Relaxed structures: Ca(001) on Ta2C(01−12) (anti-CdI2 structure)

The metal film is strained to fit the substrate, and the learned potential PET-MAD placed it. DFT then relaxed the substrate's upper half and the film's two nearest planes, with the rest of the film rigid.

The strained film alone (24 Ca atoms), relaxed in r2SCAN+rVV10:
24
Lattice="3.1028 7.2948 0 -9.3085 7.2948 0 0 0 29.655" pbc="T T F"
Ca -1.947 2.175 15.631
Ca -3.925 7.309 15.645
Ca -0.382 5.821 15.673
Ca -7.653 8.156 15.65
Ca -2.387 10.967 15.655
Ca -6.096 11.805 15.654
Ca 0.651 3.383 18.391
Ca -2.933 4.727 18.375
Ca -6.555 5.915 18.421
Ca 2.205 7.033 18.373
Ca -1.382 8.376 18.361
Ca -5.009 9.557 18.42
Ca -1.915 2.241 21.197
Ca -0.364 5.889 21.197
Ca -3.984 7.105 21.197
Ca -7.604 8.32 21.197
Ca -2.433 10.752 21.197
Ca -6.052 11.968 21.197
Ca 0.67 3.457 23.971
Ca -2.95 4.673 23.971
Ca -6.57 5.889 23.971
Ca 2.222 7.105 23.971
Ca -1.398 8.32 23.971
Ca -5.018 9.536 23.971

The substrate's slab alone (20 C and 40 Ta atoms), relaxed in r2SCAN+rVV10:
60
Lattice="3.1028 7.2948 0 -9.3085 7.2948 0 0 0 29.655" pbc="T T F"
Ta -4.653 5.422 5.5
Ta -1.55 5.422 5.5
Ta 1.553 5.422 5.5
Ta -4.653 12.717 5.5
C -3.102 3.929 5.597
C 0.001 3.929 5.597
C -6.204 11.224 5.597
C -3.102 11.224 5.597
Ta -1.55 2.494 6.101
Ta -7.756 9.789 6.101
Ta -4.653 9.789 6.101
Ta -1.55 9.789 6.101
Ta 0.001 0.162 7.157
Ta -6.205 7.457 7.157
Ta -3.102 7.457 7.157
Ta 0.001 7.457 7.157
C -4.653 5.945 7.527
C -1.551 5.945 7.527
C 1.552 5.945 7.527
C -4.653 13.24 7.527
Ta -3.102 4.449 7.847
Ta 0.001 4.449 7.847
Ta -6.205 11.744 7.847
Ta -3.102 11.744 7.847
Ta -1.551 2.131 8.99
Ta -7.757 9.426 8.99
Ta -4.654 9.426 8.99
Ta -1.551 9.426 8.99
C 0 0.624 9.308
C -6.206 7.919 9.308
C -3.103 7.919 9.308
C 0 7.919 9.308
Ta -7.757 6.418 9.62
Ta -4.655 6.418 9.62
Ta -1.552 6.418 9.62
Ta 1.551 6.418 9.62
Ta -3.109 4.101 10.767
Ta -0.006 4.101 10.767
Ta -6.212 11.395 10.767
Ta -3.109 11.395 10.767
C -1.555 2.603 11.086
C -7.76 9.898 11.086
C -4.657 9.898 11.086
C -1.555 9.898 11.086
Ta 0 1.09 11.457
Ta -6.205 8.385 11.457
Ta -3.103 8.385 11.457
Ta 0 8.385 11.457
Ta -4.659 6.054 12.513
Ta -1.556 6.054 12.513
Ta 1.546 6.054 12.513
Ta -4.659 13.349 12.513
C -3.107 4.619 13.014
C -0.004 4.619 13.014
C -6.21 11.914 13.014
C -3.107 11.914 13.014
Ta -1.555 3.127 13.111
Ta -7.761 10.422 13.111
Ta -4.658 10.422 13.111
Ta -1.555 10.422 13.111

The strained film alone (24 Ca atoms), relaxed in r2SCAN+rVV10:
24
Lattice="3.1028 7.2948 0 -9.3085 7.2948 0 0 0 29.655" pbc="T T F"
Ca -1.787 1.636 15.23
Ca -0.236 5.283 15.23
Ca -3.856 6.499 15.23
Ca -7.476 7.715 15.23
Ca -2.304 10.146 15.23
Ca -5.924 11.362 15.23
Ca 0.794 2.852 17.98
Ca -2.826 4.068 17.98
Ca -6.446 5.284 17.98
Ca 2.346 6.5 17.98
Ca -1.274 7.716 17.98
Ca -4.894 8.931 17.98
Ca -1.789 1.636 20.819
Ca -0.238 5.284 20.819
Ca -3.858 6.5 20.819
Ca -7.478 7.715 20.819
Ca -2.306 10.147 20.819
Ca -5.926 11.363 20.819
Ca 0.796 2.852 23.593
Ca -2.824 4.068 23.593
Ca -6.444 5.284 23.593
Ca 2.348 6.5 23.593
Ca -1.272 7.715 23.593
Ca -4.892 8.931 23.593
